Relaxed structures from a DFT study of a free-standing (201) film of 5 cation layers cut from antipolar orthorhombic (Pbca) Hf0.5Zr0.5O2; indexed on a 10.0 × 5.2 × 5.1 Å cell, Hf and Zr in alternate planes, bare

They can include metastable forms, forms that only their symmetry keeps from distorting, and reference structures, such as a clean host or a free molecule. Many lattices were held, and may come from another functional. Learned potentials proposed many of the starting structures, and made any amorphous part.

A film (10 Hf, 40 O and 10 Zr atoms), relaxed in r2SCAN+rVV10:
60
Lattice="5.2385 0 0 0 14.248 0 0 0 22.7" pbc="T T F"
O 2.893 12.704 7.004
O 3.832 2.061 7.599
O 1.286 8.974 7.611
O 3.719 9.208 7.571
Zr 2.421 10.912 7.849
O 0.521 11.593 7.848
Hf 2.849 0.189 7.912
O 1.343 1.761 7.953
O 1.76 5.502 8.029
Zr 2.47 3.469 8.099
O 4.329 6.516 8.156
Hf 2.597 7.531 8.273
O 4.593 14.198 8.868
Zr 5.128 9.293 9.04
O 4.002 3.914 9.384
Zr 5.091 1.952 9.502
Hf 0.182 5.55 9.473
O 3.855 11.026 9.464
O 1.934 13.683 9.495
Hf 0.189 12.499 9.62
O 1.296 3.586 9.764
O 1.065 7.496 9.832
O 1.418 10.577 9.827
O 3.449 8.296 10.009
O 3.178 1.759 10.436
O 3.964 5.856 11.035
O 0.516 1.021 11.215
O 3.931 12.841 11.189
Hf 2.837 10.874 11.332
Hf 2.841 3.799 11.355
O 1.364 5.497 11.377
Zr 2.375 0.22 11.482
Zr 2.482 7.34 11.539
O 1.274 12.454 11.546
O 4.619 10.03 11.857
O 4.753 3.415 11.988
O 1.955 9.265 12.311
O 2.072 2.549 12.764
Zr 5.081 5.51 12.858
Zr 5.054 12.745 12.921
O 3.899 0.321 13.202
O 3.12 4.871 13.215
O 3.949 7.433 13.204
O 3.231 11.692 13.307
Hf 0.146 2.049 13.391
O 1.187 7.16 13.414
O 1.239 0.038 13.476
Hf 0.108 9.166 13.502
O 0.616 11.252 14.095
O 0.516 4.237 14.242
Hf 2.654 0.552 14.84
Zr 2.44 3.891 14.801
Hf 2.636 7.593 14.801
O 3.854 2.292 14.871
O 3.828 9.387 14.925
Zr 2.456 11.041 14.956
O 1.328 1.983 15.234
O 1.371 9.096 15.236
O 2.701 5.802 15.666
O 2.738 12.953 15.696

A film (10 Hf, 40 O and 10 Zr atoms), relaxed in r2SCAN+rVV10:
60
Lattice="5.2385 0 0 0 14.248 0 0 0 22.7" pbc="T T F"
O 2.591 5.329 7.025
O 2.536 12.458 7.045
O 3.872 1.975 7.495
O 3.933 9.111 7.451
Hf 2.79 0.077 7.812
O 1.414 1.706 7.788
O 1.411 8.79 7.824
Zr 2.613 10.548 7.847
Zr 2.63 3.528 7.888
Hf 2.84 7.21 7.921
O 4.738 6.81 8.447
O 4.579 14.069 8.708
Zr 5.165 1.921 9.251
O 4.089 3.941 9.314
Zr 5.127 9.027 9.327
O 4.018 11.06 9.252
O 1.903 13.723 9.429
O 1.328 3.69 9.521
O 2.123 6.21 9.464
O 1.37 10.795 9.519
Hf 0.184 12.558 9.824
Hf 0.187 5.577 9.856
O 3.169 8.511 9.869
O 3.253 1.853 10.407
O 0.471 7.617 10.71
O 0.576 1.176 11.005
Hf 2.784 3.777 11.157
Hf 2.869 10.898 11.24
O 3.96 12.863 11.178
O 3.906 5.58 11.316
Zr 2.423 7.298 11.333
Zr 2.391 0.242 11.404
O 4.689 10.031 11.518
O 1.315 12.486 11.53
O 1.317 5.231 11.664
O 2.023 9.337 12.198
O 1.81 2.826 12.694
O 4.206 3.575 12.846
O 3.823 0.525 12.919
O 3.967 7.531 12.937
Zr 5.092 5.56 13.237
Hf 0.178 9.133 13.226
O 3.262 11.614 13.209
Zr 5.038 12.794 13.15
O 1.363 0.083 13.283
O 1.266 7.199 13.325
Hf 0.134 1.836 13.553
O 0.645 11.081 13.855
Zr 2.661 3.556 14.461
O 0.912 4.583 14.564
Hf 2.805 7.629 14.588
O 3.486 5.635 14.7
Hf 2.809 0.221 14.83
O 3.93 9.31 14.761
Zr 2.397 10.921 14.857
O 4.63 13.582 14.899
O 3.979 2.067 15.044
O 1.499 1.897 15.094
O 1.432 9.011 15.111
O 2.237 12.704 15.675

A film (10 Hf, 40 O and 10 Zr atoms), relaxed in r2SCAN+rVV10:
60
Lattice="5.2385 0 0 0 14.248 0 0 0 22.7" pbc="T T F"
O 2.543 5.315 7.017
O 2.543 12.439 7.017
O 3.911 1.977 7.502
O 3.911 9.101 7.502
Hf 2.813 0.055 7.814
O 1.431 1.682 7.824
Hf 2.813 7.179 7.814
O 1.431 8.806 7.824
Zr 2.632 3.481 7.91
Zr 2.632 10.605 7.91
O 4.667 6.9 8.526
O 4.667 14.024 8.526
Zr 5.152 1.926 9.273
O 4.089 3.95 9.273
Zr 5.152 9.05 9.273
O 4.089 11.074 9.273
O 2.059 6.46 9.434
O 2.059 13.584 9.434
O 1.358 3.693 9.536
O 1.358 10.817 9.536
Hf 0.209 5.547 9.8
Hf 0.209 12.671 9.8
O 3.201 1.715 10.221
O 3.201 8.839 10.221
O 0.469 0.677 10.807
O 0.469 7.801 10.807
O 3.918 5.733 11.154
O 3.918 12.856 11.154
Hf 2.867 3.693 11.29
Hf 2.867 10.817 11.29
Zr 2.38 0.288 11.421
Zr 2.38 7.412 11.421
O 1.322 5.322 11.574
O 1.322 12.446 11.574
O 4.733 3.217 11.914
O 4.733 10.341 11.914
O 1.994 2.285 12.472
O 1.994 9.409 12.472
Zr 5.042 5.551 12.938
Zr 5.042 12.675 12.938
O 3.903 0.319 13.185
O 3.903 7.443 13.185
O 3.171 4.623 13.279
O 3.171 11.747 13.279
O 1.175 0.05 13.45
O 1.175 7.174 13.45
Hf 0.111 2.046 13.467
Hf 0.111 9.17 13.467
O 0.562 4.166 14.201
O 0.562 11.29 14.201
Hf 2.63 0.517 14.789
Hf 2.63 7.641 14.789
O 3.824 2.278 14.901
Zr 2.447 3.923 14.925
O 3.824 9.402 14.901
Zr 2.447 11.047 14.925
O 1.34 1.989 15.224
O 1.34 9.113 15.224
O 2.733 5.836 15.683
O 2.733 12.96 15.683
